Relaxed structures from a DFT study of the step Cl* + SiMe3* → SiMe3Cl (earlier: SiMe3Cl dissociates at its bond to Cl) on bare Ru(0001)

They can include metastable forms, forms that only their symmetry keeps from distorting, and reference structures, such as a clean host or a free molecule. Many lattices were held, and may come from another functional. Learned potentials proposed many of the starting structures, and made any amorphous part.

A slab (3 C, 1 Cl, 9 H, 64 Ru and 1 Si atoms), relaxed in r2SCAN+rVV10 with the first 32 atoms held:
78
Lattice="10.788 0 0 -5.394 9.3427 0 0 0 21" pbc="T T F"
Ru 0 1.557 4.75
Ru 2.697 1.557 4.75
Ru 5.394 1.557 4.75
Ru 8.091 1.557 4.75
Ru -1.348 3.893 4.75
Ru 1.349 3.893 4.75
Ru 4.046 3.893 4.75
Ru 6.743 3.893 4.75
Ru -2.697 6.229 4.75
Ru 0 6.229 4.75
Ru 2.697 6.229 4.75
Ru 5.394 6.229 4.75
Ru -4.045 8.564 4.75
Ru -1.348 8.564 4.75
Ru 1.349 8.564 4.75
Ru 4.046 8.564 4.75
Ru 1.349 0.779 6.876
Ru 4.045 0.779 6.876
Ru 6.743 0.779 6.876
Ru 9.44 0.779 6.876
Ru 0 3.114 6.876
Ru 2.697 3.114 6.876
Ru 5.394 3.114 6.876
Ru 8.091 3.114 6.876
Ru -1.348 5.45 6.876
Ru 1.349 5.45 6.876
Ru 4.046 5.45 6.876
Ru 6.743 5.45 6.876
Ru -2.697 7.786 6.876
Ru 0 7.786 6.876
Ru 2.697 7.786 6.876
Ru 5.394 7.786 6.876
Ru 5.4 1.547 8.974
Ru 8.099 1.548 8.992
Ru 0.005 1.557 8.995
Ru 2.713 1.555 9.007
Ru -1.332 3.886 9.002
Ru 1.357 3.883 9.014
Ru 4.056 3.886 9.026
Ru 6.748 3.894 8.974
Ru -2.685 6.225 9.001
Ru 0.003 6.221 9.001
Ru 2.712 6.22 9.002
Ru 5.403 6.22 9.001
Ru -4.041 8.558 9.012
Ru -1.348 8.562 9.002
Ru 1.359 8.561 9
Ru 4.053 8.562 8.999
Ru 1.344 0.744 11.037
Ru 4.053 0.762 11.038
Ru 6.748 0.821 11.036
Ru 9.45 0.79 11.046
Ru -0.043 3.105 11.038
Ru 8.085 3.11 11.039
Ru -1.376 5.416 11.043
Ru 6.779 5.452 11.037
Ru -2.711 7.787 11.044
Ru 5.424 7.812 11.036
Ru 2.691 3.092 11.126
Ru 5.428 3.086 11.072
Ru 1.323 5.466 11.05
Ru 4.084 5.46 11.122
Ru 0 7.791 11.057
Ru 2.685 7.803 11.051
H 1.746 2.813 12.909
H 4.099 6.401 12.949
Cl 1.291 7.023 13.002
Si 4.343 3.685 13.161
C 2.597 3.016 13.621
C 4.323 5.542 13.64
H 5.313 5.78 14.039
H 2.737 2.059 14.13
H 2.151 3.752 14.298
H 5.447 1.839 14.422
H 6.457 3.292 14.43
H 3.559 5.667 14.414
C 5.429 2.929 14.509
H 5.032 3.199 15.496

A slab (3 C, 1 Cl, 9 H, 64 Ru and 1 Si atoms), relaxed in rev-vdW-DF2 with the first 32 atoms held:
78
Lattice="10.788 0 0 -5.394 9.3427 0 0 0 21" pbc="T T F"
Ru 0 1.557 4.75
Ru 2.697 1.557 4.75
Ru 5.394 1.557 4.75
Ru 8.091 1.557 4.75
Ru -1.348 3.893 4.75
Ru 1.349 3.893 4.75
Ru 4.046 3.893 4.75
Ru 6.743 3.893 4.75
Ru -2.697 6.229 4.75
Ru 0 6.229 4.75
Ru 2.697 6.229 4.75
Ru 5.394 6.229 4.75
Ru -4.045 8.564 4.75
Ru -1.348 8.564 4.75
Ru 1.349 8.564 4.75
Ru 4.046 8.564 4.75
Ru 1.349 0.779 6.876
Ru 4.045 0.779 6.876
Ru 6.743 0.779 6.876
Ru 9.44 0.779 6.876
Ru 0 3.114 6.876
Ru 2.697 3.114 6.876
Ru 5.394 3.114 6.876
Ru 8.091 3.114 6.876
Ru -1.348 5.45 6.876
Ru 1.349 5.45 6.876
Ru 4.046 5.45 6.876
Ru 6.743 5.45 6.876
Ru -2.697 7.786 6.876
Ru 0 7.786 6.876
Ru 2.697 7.786 6.876
Ru 5.394 7.786 6.876
Ru 5.398 1.547 8.981
Ru 8.097 1.549 8.998
Ru 0.004 1.557 9
Ru 2.711 1.556 9.013
Ru -1.333 3.888 9.007
Ru 1.355 3.885 9.02
Ru 4.053 3.888 9.032
Ru 6.748 3.896 8.981
Ru -2.688 6.226 9.006
Ru 0.002 6.222 9.008
Ru 2.71 6.221 9.008
Ru 5.401 6.221 9.007
Ru -4.044 8.56 9.017
Ru -1.351 8.565 9.006
Ru 1.356 8.563 9.005
Ru 4.051 8.563 9.005
Ru 1.342 0.746 11.054
Ru 4.052 0.764 11.055
Ru 6.747 0.821 11.053
Ru 9.447 0.79 11.063
Ru -0.042 3.106 11.054
Ru 2.691 3.095 11.141
Ru 5.427 3.088 11.084
Ru 8.085 3.111 11.056
Ru -1.377 5.419 11.06
Ru 1.323 5.462 11.067
Ru 4.082 5.46 11.139
Ru 6.777 5.453 11.054
Ru -2.71 7.788 11.059
Ru -0.006 7.794 11.073
Ru 2.688 7.806 11.065
Ru 5.42 7.812 11.052
H 1.729 2.808 12.927
H 4.106 6.417 12.968
Cl 1.292 7.025 13.008
Si 4.345 3.682 13.186
C 2.588 3.013 13.646
C 4.323 5.55 13.667
H 5.318 5.787 14.075
H 2.728 2.047 14.158
H 2.14 3.757 14.328
H 5.457 1.817 14.438
H 6.477 3.282 14.449
H 3.545 5.674 14.441
C 5.442 2.915 14.533
H 5.043 3.184 15.529

A slab (3 C, 1 Cl, 9 H, 64 Ru and 1 Si atoms), relaxed in PBEsol with the first 32 atoms held:
78
Lattice="10.788 0 0 -5.394 9.3427 0 0 0 21" pbc="T T F"
Ru 0 1.557 4.75
Ru 2.697 1.557 4.75
Ru 5.394 1.557 4.75
Ru 8.091 1.557 4.75
Ru -1.348 3.893 4.75
Ru 1.349 3.893 4.75
Ru 4.046 3.893 4.75
Ru 6.743 3.893 4.75
Ru -2.697 6.229 4.75
Ru 0 6.229 4.75
Ru 2.697 6.229 4.75
Ru 5.394 6.229 4.75
Ru -4.045 8.564 4.75
Ru -1.348 8.564 4.75
Ru 1.349 8.564 4.75
Ru 4.046 8.564 4.75
Ru 1.349 0.779 6.876
Ru 4.045 0.779 6.876
Ru 6.743 0.779 6.876
Ru 9.44 0.779 6.876
Ru 0 3.114 6.876
Ru 2.697 3.114 6.876
Ru 5.394 3.114 6.876
Ru 8.091 3.114 6.876
Ru -1.348 5.45 6.876
Ru 1.349 5.45 6.876
Ru 4.046 5.45 6.876
Ru 6.743 5.45 6.876
Ru -2.697 7.786 6.876
Ru 0 7.786 6.876
Ru 2.697 7.786 6.876
Ru 5.394 7.786 6.876
Ru 5.398 1.546 8.958
Ru 8.098 1.549 8.973
Ru 0.005 1.558 8.977
Ru 2.711 1.555 8.987
Ru -1.332 3.887 8.981
Ru 1.357 3.884 8.995
Ru 4.054 3.888 9.005
Ru 6.747 3.896 8.958
Ru -2.686 6.225 8.981
Ru 0.002 6.221 8.981
Ru 2.712 6.22 8.983
Ru 5.402 6.221 8.983
Ru -4.043 8.559 8.99
Ru -1.349 8.564 8.981
Ru 1.358 8.563 8.979
Ru 4.052 8.562 8.98
Ru 1.343 0.741 11.003
Ru 4.052 0.763 11.004
Ru 6.748 0.824 11.001
Ru 9.449 0.791 11.011
Ru -0.044 3.106 11.005
Ru 5.439 3.079 11.032
Ru 8.086 3.112 11.003
Ru -1.379 5.415 11.007
Ru 1.321 5.47 11.017
Ru 6.782 5.454 11.003
Ru -2.712 7.788 11.006
Ru -0.001 7.792 11.02
Ru 2.681 7.804 11.018
Ru 5.425 7.815 11.002
Ru 2.69 3.091 11.095
Ru 4.086 5.461 11.095
H 1.688 2.761 12.772
H 4.099 6.473 12.806
Cl 1.289 7.03 12.91
Si 4.307 3.705 13.08
C 2.548 3.03 13.497
C 4.256 5.578 13.514
H 2.694 2.086 14.047
H 5.226 5.811 13.983
H 2.062 3.789 14.134
H 3.428 5.721 14.23
H 5.387 1.883 14.401
H 6.396 3.355 14.407
C 5.362 2.983 14.475
H 4.934 3.271 15.453
